Relaxed surfaces of MgB12C2 (Imma)

Miller indices refer to the conventional cell with roughly a = 5.6 Å, b = 9.8 Å, c = 7.9 Å. A slab's termination, or an adsorbate's site, needn't be the most stable one. Unless it was free, the lattice is the bulk crystal's, which may come from another functional.

A (010) slab (72 B, 12 C and 6 Mg atoms), relaxed in r2SCAN+rVV10 with the first 30 atoms held:
90
Lattice="5.5978 0 0 0 7.9133 0 0 0 28.1972" pbc="T T F"
Mg 2.799 5.05 12.056
Mg 0 6.82 12.056
C 0 1.022 12.917
C 2.799 2.935 12.917
B 0 4.119 12.869
B 2.799 7.751 12.869
B 2.799 1.436 13.587
B 0 2.521 13.587
B 1.34 0.412 13.672
B 4.258 0.412 13.672
B 1.459 3.545 13.672
B 4.139 3.545 13.672
B 0.905 5.226 13.876
B 4.693 5.226 13.876
B 1.894 6.644 13.876
B 3.704 6.644 13.876
B 1.894 1.269 15.133
B 3.704 1.269 15.133
B 0.905 2.687 15.133
B 4.693 2.687 15.133
B 1.459 4.368 15.338
B 4.139 4.368 15.338
B 1.34 7.502 15.338
B 4.258 7.502 15.338
B 0 5.392 15.422
B 2.799 6.477 15.422
B 2.799 0.163 16.141
B 0 3.794 16.141
C 2.799 4.979 16.092
C 0 6.891 16.092
Mg 0 1.083 7.263
Mg 2.799 2.874 7.263
B 2.799 0.285 7.867
B 0 3.672 7.867
C 2.799 4.933 8.259
C 0 6.937 8.259
B 0 5.379 8.604
B 2.799 6.49 8.604
B 1.436 4.339 8.755
B 4.162 4.339 8.755
B 1.363 7.531 8.755
B 4.235 7.531 8.755
B 1.903 1.283 9.009
B 3.695 1.283 9.009
B 0.896 2.674 9.009
B 4.702 2.674 9.009
B 0.899 5.225 10.221
B 4.699 5.225 10.221
B 1.9 6.645 10.221
B 3.698 6.645 10.221
B 1.35 0.415 10.465
B 4.248 0.415 10.465
B 1.449 3.542 10.465
B 4.149 3.542 10.465
B 2.799 1.436 10.556
B 0 2.521 10.556
C 0 1.021 11.206
C 2.799 2.935 11.206
B 0 4.126 11.242
B 2.799 7.744 11.242
Mg 0 1.081 16.949
Mg 2.799 2.875 16.949
B 2.799 0.156 17.776
B 0 3.8 17.776
C 2.799 4.983 17.81
C 0 6.887 17.81
B 1.459 4.382 18.546
B 4.139 4.382 18.546
B 0 5.401 18.477
B 2.799 6.469 18.477
B 1.34 7.487 18.546
B 4.258 7.487 18.546
B 1.893 1.263 18.742
B 3.705 1.263 18.742
B 0.906 2.694 18.742
B 4.692 2.694 18.742
B 0.907 5.26 20.039
B 4.691 5.26 20.039
B 1.892 6.61 20.039
B 3.706 6.61 20.039
B 1.327 0.375 20.226
B 4.271 0.375 20.226
B 1.472 3.582 20.226
B 4.126 3.582 20.226
B 2.799 1.427 20.317
B 0 2.53 20.317
C 0 1.019 20.643
C 2.799 2.938 20.643
B 0 4.134 20.881
B 2.799 7.736 20.881

A (010) slab (72 B, 12 C and 6 Mg atoms), relaxed in r2SCAN+rVV10:
90
Lattice="5.5978 0 0 0 7.9133 0 0 0 29.0093" pbc="T T F"
Mg 0 6.939 7.334
B 0 4.182 7.983
B 2.799 7.75 8.02
C 0 0.988 8.212
C 2.799 2.953 8.401
B 0 2.519 8.601
B 2.799 1.418 8.699
B 1.446 3.595 8.747
B 4.152 3.595 8.747
B 1.333 0.412 8.823
B 4.265 0.412 8.823
B 0.903 5.268 8.975
B 4.695 5.268 8.975
B 1.902 6.65 8.984
B 3.696 6.65 8.984
B 0.899 2.704 10.226
B 4.699 2.704 10.226
B 1.895 1.279 10.278
B 3.703 1.279 10.278
B 1.457 4.394 10.45
B 4.141 4.394 10.45
B 0 5.42 10.532
B 2.799 6.484 10.543
B 1.347 7.507 10.478
B 4.251 7.507 10.478
B 0 3.809 11.213
C 2.799 4.987 11.196
C 0 6.898 11.214
B 2.799 0.163 11.257
Mg 0 1.091 12.044
Mg 2.799 2.876 12.042
B 2.799 0.162 12.879
B 0 3.797 12.858
C 2.799 4.979 12.922
C 0 6.892 12.928
B 0 5.395 13.59
B 2.799 6.477 13.59
B 1.459 4.369 13.671
B 4.139 4.369 13.671
B 1.338 7.502 13.677
B 4.26 7.502 13.677
B 1.894 1.271 13.876
B 3.704 1.271 13.876
B 0.905 2.688 13.871
B 4.693 2.688 13.871
B 0.905 5.226 15.138
B 4.693 5.226 15.138
B 1.894 6.642 15.133
B 3.704 6.642 15.133
B 1.338 0.411 15.333
B 4.26 0.411 15.333
B 1.459 3.544 15.338
B 4.139 3.544 15.338
B 2.799 1.436 15.419
B 0 2.519 15.42
C 0 1.021 16.081
C 2.799 2.934 16.087
B 2.799 7.751 16.13
B 0 4.116 16.152
Mg 2.799 5.037 16.967
Mg 0 6.822 16.966
C 0 1.015 17.795
C 2.799 2.927 17.813
B 0 4.104 17.796
B 2.799 7.75 17.753
B 1.347 0.407 18.532
B 4.251 0.407 18.532
B 2.799 1.429 18.466
B 0 2.493 18.477
B 1.457 3.519 18.56
B 4.141 3.519 18.56
B 1.895 6.634 18.732
B 3.703 6.634 18.732
B 0.899 5.21 18.784
B 4.699 5.21 18.784
B 1.902 1.263 20.025
B 3.696 1.263 20.025
B 0.903 2.645 20.034
B 4.695 2.645 20.034
B 1.333 7.501 20.186
B 4.265 7.501 20.186
B 1.446 4.318 20.262
B 4.152 4.318 20.262
B 2.799 6.495 20.31
B 0 5.394 20.409
C 2.799 4.961 20.608
C 0 6.925 20.798
B 2.799 0.163 20.99
B 0 3.731 21.026
Mg 0 0.974 21.676

A (101) slab (72 B, 12 C and 6 Mg atoms), relaxed in r2SCAN+rVV10:
90
Lattice="6.8894 0 0 -0.0706 6.889 0 0 0 26.8496" pbc="T T F"
Mg 4.561 1.128 7.081
B 0.351 1.224 7.445
B 4.63 3.808 7.445
B 2.008 1.019 7.458
C 1.594 4.124 7.535
C 0.628 5.081 7.535
B 4.407 5.463 7.458
B 1.324 2.597 7.905
B 5.993 4.795 7.905
B 3.088 4.433 7.978
B 0.921 6.578 7.978
B 6.745 2.194 8.792
B 5.605 3.323 8.792
B 2.417 0.117 8.935
B 6.492 0.465 8.861
B 2.67 1.85 8.859
B 3.878 3.052 8.861
B 3.501 5.863 8.935
B 5.232 6.133 8.859
B 1.302 2.642 9.708
B 6.038 4.773 9.708
B 3.128 4.361 9.816
B 0.849 6.617 9.816
B 1.946 1.074 10.321
B 0.204 1.362 10.293
B 4.769 3.663 10.293
B 4.463 5.401 10.321
Mg 4.541 1.108 10.43
C 1.699 3.983 10.56
C 0.486 5.184 10.56
C 6.342 1.708 11.733
C 5.123 2.915 11.733
Mg 2.31 5.814 11.776
B 2.358 1.496 11.949
B 4.881 5.818 11.949
B 2.041 3.247 12.002
B 6.636 5.518 12.002
B 5.986 0.276 12.471
B 3.694 2.544 12.471
B 0.795 2.113 12.596
B 5.514 4.261 12.596
B 3.339 1.048 13.326
B 4.423 6.794 13.326
B 1.619 0.748 13.425
B 2.926 3.843 13.424
B 4.141 5.071 13.425
B 0.333 6.41 13.424
B 1.206 3.544 13.523
B 0.051 4.686 13.523
B 5.92 0.331 14.254
B 3.75 2.478 14.254
B 0.85 2.048 14.378
B 5.449 4.316 14.378
B 2.504 1.344 14.847
B 4.728 5.962 14.847
B 2.187 3.096 14.901
B 6.483 5.663 14.901
C 6.311 1.677 15.117
C 5.092 2.883 15.117
Mg 2.164 5.666 15.074
C 2.846 0.608 16.29
C 3.988 6.296 16.29
Mg 0.003 3.484 16.42
B 2.599 3.517 16.528
B 0.011 6.079 16.528
B 6.665 0.929 16.556
B 4.34 3.229 16.556
B 1.417 0.231 17.033
B 3.625 4.864 17.033
B 3.243 1.95 17.141
B 5.326 6.707 17.141
B 2.127 4.475 17.914
B 0.973 5.617 17.914
B 0.666 1.539 17.989
B 1.875 2.742 17.991
B 4.942 4.127 17.989
B 6.132 5.347 17.991
B 5.829 1.269 18.058
B 4.689 2.397 18.058
B 1.456 0.159 18.872
B 3.221 1.994 18.944
B 3.553 4.902 18.872
B 5.371 6.686 18.944
C 2.951 0.467 19.315
C 3.846 6.4 19.315
B 6.804 0.783 19.405
B 4.194 3.367 19.405
B 2.537 3.573 19.392
B 0.067 6.018 19.392
Mg -0.016 3.464 19.768

A (101) slab (120 B, 20 C and 10 Mg atoms), relaxed in r2SCAN+rVV10 with the first 56 atoms held:
150
Lattice="6.8894 0 0 -0.0706 6.889 0 0 0 35.9896" pbc="T T F"
B 1.203 3.541 13.519
B 0.049 4.684 13.519
B 5.925 0.33 14.254
B 3.749 2.483 14.254
B 0.851 2.044 14.378
B 5.445 4.317 14.378
B 2.508 1.35 14.854
B 2.187 3.103 14.896
B 6.49 5.663 14.896
B 4.733 5.966 14.854
C 6.31 1.671 15.12
C 5.086 2.882 15.12
Mg 2.177 5.679 15.078
C 2.85 0.623 16.3
Mg 0.023 3.504 16.341
C 4.003 6.301 16.3
B 2.599 3.52 16.523
B 0.013 6.08 16.523
B 6.652 0.944 16.566
B 4.356 3.217 16.566
B 1.419 0.25 17.041
B 3.645 4.866 17.041
B 3.235 1.964 17.166
B 5.34 6.7 17.166
B 2.151 4.499 17.901
B 0.997 5.642 17.901
B 0.648 1.548 17.989
B 1.864 2.777 18
B 4.951 4.108 17.989
B 6.167 5.337 18
B 5.818 1.243 18.089
B 4.664 2.386 18.089
B 1.475 0.186 18.824
B 3.58 4.921 18.824
B 3.17 2.019 18.948
B 5.396 6.635 18.948
B 2.459 3.669 19.424
B 0.163 5.941 19.424
B 6.802 0.805 19.466
B 4.216 3.366 19.466
Mg 6.792 3.382 19.648
C 2.812 0.584 19.69
C 3.965 6.262 19.69
Mg 4.638 1.206 20.911
C 1.729 4.003 20.87
C 0.506 5.215 20.87
B 2.082 0.919 21.136
B 0.325 1.222 21.093
B 4.628 3.782 21.093
B 4.307 5.535 21.136
B 1.371 2.569 21.611
B 5.964 4.841 21.611
B 3.066 4.402 21.736
B 0.89 6.555 21.736
B 6.767 2.202 22.471
B 5.612 3.344 22.471
Mg 4.559 1.126 7.077
B 0.349 1.222 7.444
B 4.628 3.806 7.444
B 2.005 1.016 7.458
C 1.592 4.122 7.534
C 0.626 5.078 7.534
B 4.405 5.46 7.458
B 1.322 2.595 7.904
B 5.99 4.793 7.904
B 3.086 4.43 7.977
B 0.918 6.576 7.977
B 6.743 2.192 8.791
B 5.603 3.32 8.791
B 2.415 0.115 8.935
B 6.49 0.463 8.86
B 2.668 1.847 8.858
B 3.876 3.05 8.86
B 3.499 5.861 8.935
B 5.229 6.131 8.858
B 1.3 2.639 9.707
B 6.035 4.771 9.707
B 3.126 4.359 9.815
B 0.846 6.615 9.815
B 1.944 1.072 10.322
B 0.203 1.36 10.292
B 4.767 3.661 10.292
B 4.461 5.4 10.322
Mg 4.54 1.107 10.429
C 1.696 3.98 10.558
C 0.483 5.182 10.558
C 6.342 1.707 11.733
C 5.122 2.914 11.733
Mg 2.307 5.811 11.775
B 2.358 1.494 11.95
B 4.879 5.818 11.95
B 2.04 3.245 12
B 6.634 5.517 12
B 5.986 0.275 12.471
B 3.693 2.544 12.471
B 0.795 2.11 12.596
B 5.511 4.261 12.596
B 3.34 1.049 13.329
B 4.424 6.795 13.329
B 1.621 0.747 13.428
B 2.924 3.844 13.421
B 4.139 5.073 13.428
B 0.334 6.408 13.421
B 6.481 0.478 22.568
B 2.676 1.812 22.562
B 3.891 3.041 22.568
B 5.194 6.139 22.562
B 2.391 0.09 22.661
B 3.475 5.837 22.661
B 1.304 2.624 23.394
B 6.02 4.775 23.394
B 3.122 4.341 23.518
B 0.829 6.611 23.518
B 1.936 1.067 24.04
B 0.181 1.368 23.99
B 4.775 3.64 23.99
B 4.457 5.391 24.04
Mg 4.508 1.074 24.215
C 1.693 3.971 24.257
C 0.473 5.178 24.257
C 6.332 1.704 25.431
C 5.119 2.905 25.431
Mg 2.275 5.779 25.56
B 2.354 1.486 25.668
B 2.048 3.224 25.697
B 6.613 5.525 25.697
B 4.871 5.813 25.668
B 5.969 0.27 26.174
B 3.689 2.527 26.174
B 0.78 2.114 26.283
B 5.515 4.246 26.283
B 1.586 0.754 27.132
B 3.316 1.024 27.055
B 2.939 3.836 27.13
B 4.147 5.038 27.132
B 0.325 6.422 27.13
B 4.4 6.771 27.055
B 1.212 3.565 27.199
B 0.072 4.693 27.199
B 5.897 0.31 28.013
B 3.729 2.455 28.013
B 0.825 2.092 28.085
B 5.493 4.29 28.085
B 2.41 1.425 28.532
C 6.19 1.807 28.456
C 5.223 2.763 28.456
B 2.187 3.079 28.546
B 6.466 5.663 28.546
B 4.81 5.869 28.532
Mg 2.256 5.759 28.913
